Relaxed point defects in SiC (P3m1)

Each is one defect in a periodic cell, named by the atoms that it adds and removes. Nearby atoms may have rearranged, and its site needn't be the most stable one. Unless it was free, the lattice is the bulk crystal's, which may come from another functional.

One interstitial Li atom (C90LiSi90, atomic moments summing to 0.2 μB), relaxed in r2SCAN:
181
Lattice="9.2341 0 0 4.6171 7.997 0 0 0 25.182" pbc="T T T"
Si 4.671 2.692 0.048
Si 7.691 2.657 0.002
Si 10.716 2.695 0.049
Si 6.151 5.324 0.002
Si 9.236 5.326 0.004
Si 12.312 5.334 0.004
Si 7.697 7.924 0.049
Si 10.781 7.987 0.004
Si 13.841 7.986 0.001
C 6.155 0.005 1.889
C 9.236 0.005 1.888
C 4.621 2.672 1.907
C 7.695 2.67 1.889
C 10.768 2.674 1.908
C 6.156 5.336 1.889
C 9.234 5.336 1.89
C 12.312 5.335 1.889
C 7.695 7.995 1.908
Si 3.079 1.785 2.525
Si 6.163 1.783 2.527
Si 9.231 1.784 2.529
Si 4.619 4.458 2.527
Si 7.698 4.452 2.522
Si 10.774 4.458 2.529
Si 6.153 7.113 2.529
Si 9.241 7.113 2.529
Si 12.314 7.117 2.519
C 3.082 1.796 4.417
C 6.161 1.795 4.419
C 9.237 1.794 4.42
C 4.621 4.463 4.419
C 7.699 4.461 4.417
C 10.777 4.463 4.42
C 6.158 7.126 4.42
C 9.24 7.126 4.42
C 12.316 7.127 4.415
Si 3.079 0.015 5.041
Si 6.158 0.015 5.043
Si 9.234 0.015 5.043
Si 4.619 2.681 5.041
Si 7.696 2.681 5.043
Si 10.774 2.681 5.041
Si 6.157 5.346 5.043
Si 9.235 5.346 5.043
Si 12.313 5.348 5.043
C 3.078 0.013 6.929
C 6.157 0.012 6.93
C 9.234 0.012 6.93
C 4.617 2.678 6.929
C 7.695 2.678 6.931
C 10.774 2.678 6.929
C 6.156 5.344 6.931
C 9.234 5.344 6.93
C 12.313 5.344 6.93
Si 1.537 0.899 7.558
Si 4.615 0.899 7.558
Si 7.693 0.899 7.56
Si 3.076 3.564 7.558
Si 6.154 3.564 7.56
Si 9.232 3.564 7.559
Si 4.615 6.23 7.56
Si 7.693 6.23 7.559
Si 10.771 6.23 7.559
C 1.535 0.896 9.453
C 4.613 0.896 9.453
C 7.691 0.896 9.453
C 3.074 3.562 9.453
C 6.152 3.562 9.453
C 9.23 3.562 9.453
C 4.613 6.227 9.454
C 7.691 6.227 9.453
C 10.769 6.227 9.453
Si 3.077 0.01 10.073
Si 6.155 0.01 10.073
Si 9.233 0.01 10.073
Si 4.616 2.675 10.073
Si 7.694 2.675 10.073
Si 10.772 2.675 10.073
Si 6.155 5.341 10.074
Si 9.233 5.341 10.073
Si 12.311 5.341 10.073
C 3.078 0.008 11.961
C 6.156 0.008 11.961
C 9.234 0.008 11.961
C 4.617 2.674 11.96
C 7.695 2.673 11.961
C 10.773 2.673 11.96
C 6.156 5.339 11.961
C 9.234 5.339 11.96
C 12.312 5.339 11.961
Si 3.08 1.786 12.587
Si 6.158 1.787 12.587
Si 9.237 1.787 12.587
Si 4.619 4.452 12.587
Si 7.698 4.452 12.587
Si 10.775 4.452 12.587
Si 6.158 7.118 12.587
Si 9.236 7.118 12.587
Si 12.315 7.118 12.587
C 3.082 1.784 14.482
C 6.161 1.784 14.482
C 9.239 1.784 14.482
C 4.622 4.45 14.482
C 7.7 4.45 14.481
C 10.778 4.45 14.482
C 6.161 7.115 14.482
C 9.239 7.115 14.482
C 12.317 7.115 14.482
Si 0.002 0.004 15.103
Si 3.08 0.004 15.104
Si 6.157 0.004 15.103
Si 1.541 2.67 15.104
Si 4.619 2.67 15.104
Si 7.697 2.67 15.103
Si 3.08 5.335 15.103
Si 6.158 5.335 15.103
Si 9.236 5.335 15.103
C 1.539 2.664 16.993
C 4.617 2.664 16.994
C 7.695 2.664 16.992
C 3.078 5.33 16.992
C 6.156 5.33 16.992
C 9.235 5.33 16.992
C 4.618 7.996 16.992
C 7.695 7.995 16.993
C 10.773 7.996 16.992
Si 1.537 0.884 17.616
Si 4.615 0.884 17.616
Si 7.693 0.883 17.614
Si 3.076 3.55 17.616
Si 6.155 3.55 17.616
Si 9.231 3.55 17.615
Si 4.614 6.216 17.615
Si 7.693 6.214 17.615
Si 10.771 6.216 17.614
C 1.534 0.877 19.509
C 4.614 0.877 19.509
C 7.691 0.876 19.503
C 3.073 3.544 19.51
C 6.153 3.544 19.506
C 9.228 3.545 19.504
C 4.611 6.21 19.503
C 7.691 6.207 19.504
C 10.77 6.21 19.502
Si 3.071 1.762 20.13
Si 6.154 1.764 20.13
Si 9.222 1.765 20.13
Si 4.614 4.431 20.13
Si 7.688 4.428 20.139
Si 10.762 4.431 20.13
Si 6.149 7.088 20.129
Si 9.228 7.088 20.13
Si 12.305 7.094 20.137
C 3.069 1.75 22.03
C 6.16 1.756 22.026
C 9.213 1.757 22.025
C 4.618 4.428 22.026
C 7.687 4.418 22.036
C 10.754 4.427 22.026
C 6.146 7.069 22.024
C 9.228 7.069 22.025
C 12.304 7.084 22.034
Si 1.477 0.835 22.618
Si 4.667 0.834 22.617
Si 3.071 3.599 22.616
Si 7.691 0.867 22.666
Si 6.153 3.536 22.665
Si 9.224 3.535 22.665
Si 4.611 6.202 22.666
Si 7.688 6.195 22.665
Si 10.77 6.201 22.665
Li 3.071 1.762 23.926
C 4.615 6.208 24.55
C 10.768 6.208 24.549
C 1.532 0.875 24.553
C 4.619 0.874 24.553
C 7.692 0.879 24.551
C 3.075 3.549 24.554
C 6.164 3.55 24.551
C 9.217 3.55 24.552
C 7.691 6.194 24.553

One interstitial Li atom (C190LiSi190, charge +1), relaxed in r2SCAN:
381
Lattice="-10.7732 -7.997 0 1.539 -13.3283 0 -4.6171 2.6657 25.182" pbc="T T T"
Si -7.695 -18.66 -0.001
Si -9.234 -15.994 -0.001
Si -6.156 -15.994 -0.002
Si -3.078 -15.994 -0.001
Si -7.695 -13.328 -0.001
Si -4.617 -13.328 -0.001
Si -1.539 -13.329 -0.001
Si -9.234 -10.663 -0.001
Si -6.157 -10.662 -0.002
Si -3.078 -10.663 -0.001
Si 0 -10.663 -0.002
Si -7.696 -7.997 -0.001
Si -4.617 -7.997 -0.002
Si -1.539 -7.997 -0.002
Si -6.156 -5.331 -0.001
Si -3.078 -5.331 -0.002
Si 0 -5.331 -0.001
Si -1.539 -2.665 -0.001
Si 0 0 -0.001
C -7.696 -18.66 1.884
C -9.235 -15.994 1.885
C -6.157 -15.994 1.884
C -3.079 -15.994 1.885
C -7.696 -13.328 1.885
C -4.618 -13.329 1.885
C -1.54 -13.328 1.885
C -9.235 -10.663 1.885
C -6.157 -10.663 1.884
C -3.079 -10.663 1.884
C -0.001 -10.663 1.884
C -10.774 -7.997 1.884
C -7.696 -7.997 1.884
C -4.618 -7.997 1.884
C -1.54 -7.997 1.884
C -6.157 -5.331 1.884
C -3.079 -5.332 1.884
C -0.001 -5.331 1.885
C -1.54 -2.666 1.885
Si -9.235 -19.548 2.515
Si -7.695 -16.882 2.515
Si -4.618 -16.882 2.515
Si -9.235 -14.217 2.516
Si -6.156 -14.217 2.516
Si -3.078 -14.217 2.516
Si -10.774 -11.551 2.516
Si -7.695 -11.551 2.515
Si -4.617 -11.551 2.515
Si -1.54 -11.551 2.516
Si -9.235 -8.885 2.515
Si -6.157 -8.885 2.515
Si -3.079 -8.885 2.516
Si -0.001 -8.885 2.515
Si -7.696 -6.22 2.514
Si -4.617 -6.22 2.515
Si -1.539 -6.22 2.515
Si -3.078 -3.554 2.515
Si -1.539 -0.888 2.516
C -9.235 -19.548 4.408
C -7.696 -16.882 4.408
C -9.235 -14.217 4.409
C -6.157 -14.217 4.409
C -3.079 -14.217 4.409
C -10.774 -11.551 4.409
C -7.696 -11.552 4.409
C -4.618 -11.552 4.409
C -1.54 -11.551 4.409
C -9.235 -8.886 4.408
C -6.157 -8.886 4.408
C -3.079 -8.886 4.409
C -0.001 -8.886 4.408
C -7.696 -6.22 4.408
C -4.617 -6.22 4.408
C -1.54 -6.22 4.408
C -6.157 -3.554 4.408
C -3.079 -3.555 4.408
C -1.54 -0.889 4.409
Si -7.696 -18.66 5.03
Si -9.235 -15.995 5.031
Si -6.157 -15.995 5.031
Si -10.774 -13.329 5.032
Si -7.696 -13.329 5.031
Si -4.618 -13.329 5.032
Si -1.54 -13.329 5.032
Si -9.235 -10.663 5.031
Si -6.157 -10.663 5.031
Si -3.079 -10.663 5.032
Si -0.001 -10.663 5.031
Si -10.774 -7.997 5.031
Si -7.696 -7.998 5.03
Si -4.618 -7.997 5.031
Si -1.54 -7.997 5.031
Si -6.157 -5.332 5.03
Si -3.079 -5.332 5.031
Si -4.618 -2.666 5.031
Si -1.54 -2.666 5.031
C -9.234 -15.993 6.92
C -6.155 -15.993 6.92
C -10.773 -13.328 6.92
C -7.694 -13.328 6.92
C -4.616 -13.328 6.92
C -1.539 -13.328 6.92
C -9.234 -10.663 6.92
C -6.155 -10.663 6.92
C -3.077 -10.663 6.92
C 0 -10.662 6.92
C -10.773 -7.997 6.92
C -7.694 -7.997 6.919
C -4.616 -7.997 6.92
C -1.538 -7.997 6.92
C -9.234 -5.331 6.919
C -6.155 -5.331 6.919
C -3.077 -5.331 6.92
C -4.616 -2.665 6.92
C -1.538 -2.665 6.92
Si -9.234 -17.771 7.548
Si -10.773 -15.105 7.549
Si -7.695 -15.105 7.548
Si -4.616 -15.105 7.548
Si -9.234 -12.44 7.549
Si -6.156 -12.44 7.549
Si -3.078 -12.44 7.549
Si 0 -12.44 7.548
Si -10.773 -9.774 7.548
Si -7.695 -9.774 7.548
Si -4.617 -9.774 7.548
Si -1.539 -9.774 7.549
Si -9.234 -7.108 7.546
Si -6.156 -7.108 7.546
Si -3.077 -7.108 7.548
Si -7.695 -4.443 7.546
Si -4.616 -4.443 7.548
Si -1.538 -4.442 7.549
Si -3.077 -1.777 7.549
C -9.233 -17.769 9.445
C -10.772 -15.104 9.444
C -7.694 -15.103 9.444
C -4.615 -15.103 9.444
C -9.232 -12.439 9.444
C -6.154 -12.439 9.444
C -3.076 -12.438 9.446
C -10.772 -9.774 9.444
C -7.694 -9.774 9.445
C -4.615 -9.774 9.444
C -1.538 -9.772 9.444
C -12.311 -7.107 9.444
C -9.233 -7.107 9.444
C -6.154 -7.107 9.444
C -3.075 -7.107 9.444
C -7.693 -4.441 9.444
C -4.614 -4.441 9.445
C -1.537 -4.441 9.444
C -3.076 -1.775 9.444
Si -10.773 -18.658 10.063
Si -9.233 -15.991 10.063
Si -6.154 -15.99 10.061
Si -10.771 -13.327 10.065
Si -7.693 -13.326 10.066
Si -4.615 -13.326 10.066
Si -9.233 -10.663 10.063
Si -6.154 -10.663 10.063
Si -3.076 -10.661 10.066
Si -10.773 -7.996 10.061
Si -7.693 -7.996 10.061
Si -4.613 -7.996 10.061
Si -1.537 -7.996 10.066
Si -9.233 -5.329 10.061
Si -6.153 -5.329 10.061
Si -3.074 -5.33 10.063
Si -4.614 -2.663 10.063
Si -1.538 -2.664 10.065
Si -3.076 0.002 10.066
C -10.775 -18.658 11.954
C -9.235 -15.99 11.955
C -6.155 -15.989 11.953
C -10.772 -13.327 11.956
C -7.694 -13.326 11.957
C -4.615 -13.327 11.957
C -12.313 -10.662 11.957
C -9.235 -10.664 11.954
C -6.155 -10.664 11.954
C -3.077 -10.662 11.957
C -10.776 -7.997 11.953
C -7.694 -7.997 11.958
C -4.613 -7.998 11.953
C -1.537 -7.996 11.957
C -9.234 -5.329 11.958
C -6.154 -5.33 11.958
C -3.075 -5.33 11.955
C -4.615 -2.663 11.954
C -3.078 0.002 11.957
Si -10.771 -16.881 12.584
Si -7.695 -16.873 12.572
Si -9.234 -14.213 12.585
Si -6.155 -14.212 12.584
Si -10.774 -11.551 12.585
Si -4.615 -11.551 12.585
Si -1.539 -11.55 12.586
Si -7.694 -11.549 12.584
Si -12.314 -8.886 12.584
Si -9.24 -8.889 12.572
Si -6.149 -8.889 12.573
Si -3.074 -8.886 12.584
Si -10.779 -6.221 12.572
Si -7.694 -6.218 12.571
Si -4.609 -6.221 12.573
Si -1.536 -6.219 12.585
Si -3.077 -3.553 12.584
Si -6.154 -3.545 12.573
Si -4.615 -0.886 12.585
C -10.776 -16.881 14.483
C -12.309 -14.218 14.482
C -9.236 -14.213 14.482
C -6.156 -14.216 14.483
C -10.777 -11.554 14.482
C -7.696 -11.554 14.483
C -4.617 -11.556 14.483
C -1.544 -11.55 14.483
C -12.315 -8.886 14.483
C -9.249 -8.9 14.472
C -6.144 -8.901 14.472
C -3.078 -8.887 14.483
C -10.793 -6.224 14.472
C -7.696 -6.22 14.475
C -4.6 -6.225 14.472
C -3.077 -3.554 14.483
C -9.241 -3.536 14.472
C -6.151 -3.536 14.472
C -4.615 -0.886 14.483
Si -10.788 -18.656 15.106
Si -12.314 -15.993 15.108
Si -9.245 -15.983 15.106
Si -10.774 -13.329 15.108
Si -7.697 -13.33 15.108
Si -4.615 -13.33 15.108
Si -12.312 -10.663 15.108
Si -9.24 -10.677 15.106
Si -6.153 -10.678 15.107
Si -3.082 -10.665 15.108
Si -7.696 -8.068 15.052
Si -10.781 -8.001 15.104
Si -4.612 -8.002 15.104
Si -9.295 -5.297 15.053
Si -6.098 -5.297 15.054
Si -3.066 -5.329 15.106
Si -7.696 -2.658 15.104
Si -4.608 -2.656 15.107
Si -3.08 0.003 15.108
Li -7.697 -6.224 16.368
C -12.31 -15.993 16.997
C -9.234 -15.994 16.996
C -10.774 -13.329 16.997
C -7.698 -13.327 16.997
C -4.617 -13.326 16.998
C -12.314 -10.666 16.997
C -9.236 -10.663 16.996
C -6.157 -10.665 16.996
C -3.077 -10.666 16.998
C -10.793 -8.008 16.996
C -7.696 -8.003 16.996
C -4.601 -8.009 16.997
C -12.314 -5.331 16.996
C -9.24 -5.329 16.996
C -6.152 -5.329 16.997
C -3.079 -5.333 16.996
C -4.616 -2.666 16.996
C -7.695 -2.646 16.996
C -3.082 0 16.997
Si -12.316 -17.77 17.627
Si -10.775 -15.104 17.628
Si -7.703 -15.097 17.629
Si -12.312 -12.441 17.628
Si -9.237 -12.442 17.628
Si -6.158 -12.444 17.627
Si -3.079 -12.441 17.627
Si -10.779 -9.786 17.629
Si -7.696 -9.787 17.629
Si -4.614 -9.788 17.629
Si -12.326 -7.107 17.629
Si -3.068 -7.109 17.629
Si -10.784 -4.437 17.629
Si -4.608 -4.438 17.629
Si -6.149 -1.768 17.629
Si -3.076 -1.777 17.627
Si -9.296 -7.144 17.675
Si -6.097 -7.144 17.674
Si -7.696 -4.375 17.674
C -12.315 -17.77 19.513
C -10.774 -15.105 19.513
C -7.697 -15.105 19.514
C -12.312 -12.44 19.513
C -9.235 -12.441 19.514
C -6.156 -12.443 19.513
C -13.849 -9.773 19.513
C -10.773 -9.777 19.514
C -7.695 -9.776 19.513
C -4.618 -9.778 19.514
C -12.315 -7.107 19.514
C -9.241 -7.113 19.532
C -6.15 -7.113 19.532
C -3.078 -7.108 19.514
C -10.775 -4.442 19.513
C -7.695 -4.436 19.531
C -4.616 -4.443 19.513
C -6.154 -1.776 19.514
C -4.618 0.888 19.513
Si -10.778 -16.881 20.149
Si -7.696 -11.557 20.149
Si -4.618 -11.556 20.15
Si -12.312 -8.885 20.149
Si -3.08 -8.886 20.149
Si -13.855 -6.219 20.149
Si -3.075 -3.552 20.149
Si -7.696 -0.891 20.149
Si -4.615 -0.888 20.149
Si -12.312 -14.216 20.15
Si -9.237 -14.217 20.15
Si -10.774 -11.554 20.151
Si -9.236 -8.897 20.158
Si -6.155 -8.897 20.158
Si -10.784 -6.217 20.157
Si -7.696 -6.221 20.153
Si -4.609 -6.217 20.157
Si -9.243 -3.549 20.157
Si -6.149 -3.549 20.157
C -10.774 -16.882 22.039
C -12.312 -14.216 22.04
C -9.234 -14.217 22.04
C -13.85 -11.55 22.039
C -10.773 -11.552 22.04
C -7.695 -11.552 22.039
C -4.617 -11.553 22.04
C -12.311 -8.885 22.039
C -9.233 -8.888 22.043
C -6.156 -8.888 22.042
C -3.079 -8.885 22.039
C -13.852 -6.219 22.039
C -10.775 -6.218 22.042
C -7.695 -6.22 22.038
C -4.615 -6.218 22.042
C -9.236 -3.553 22.042
C -6.153 -3.553 22.042
C -7.694 -0.89 22.039
C -4.615 -0.888 22.039
Si -12.313 -17.77 22.668
Si -10.773 -15.105 22.668
Si -12.311 -12.439 22.668
Si -9.234 -12.44 22.668
Si -6.155 -12.441 22.668
Si -13.85 -9.773 22.668
Si -10.774 -9.775 22.669
Si -7.695 -9.777 22.671
Si -4.615 -9.776 22.669
Si -12.314 -7.108 22.669
Si -9.236 -7.109 22.668
Si -6.154 -7.109 22.668
Si -3.076 -7.109 22.669
Si -10.776 -4.441 22.67
Si -7.695 -4.44 22.668
Si -4.614 -4.441 22.671
Si -9.234 -1.775 22.669
Si -6.154 -1.775 22.669
Si -4.617 0.889 22.668
C -13.851 -15.106 24.553
C -10.774 -15.106 24.553
C -12.313 -12.44 24.553
C -9.234 -12.44 24.553
C -6.156 -12.44 24.553
C -13.852 -9.774 24.553
C -10.774 -9.774 24.553
C -7.695 -9.775 24.554
C -4.617 -9.775 24.553
C -12.313 -7.109 24.553
C -9.234 -7.108 24.551
C -6.157 -7.109 24.551
C -13.852 -4.443 24.552
C -10.774 -4.443 24.553
C -7.696 -4.443 24.551
C -4.617 -4.443 24.554
C -9.234 -1.777 24.553
C -6.156 -1.777 24.553
C -4.617 0.888 24.553
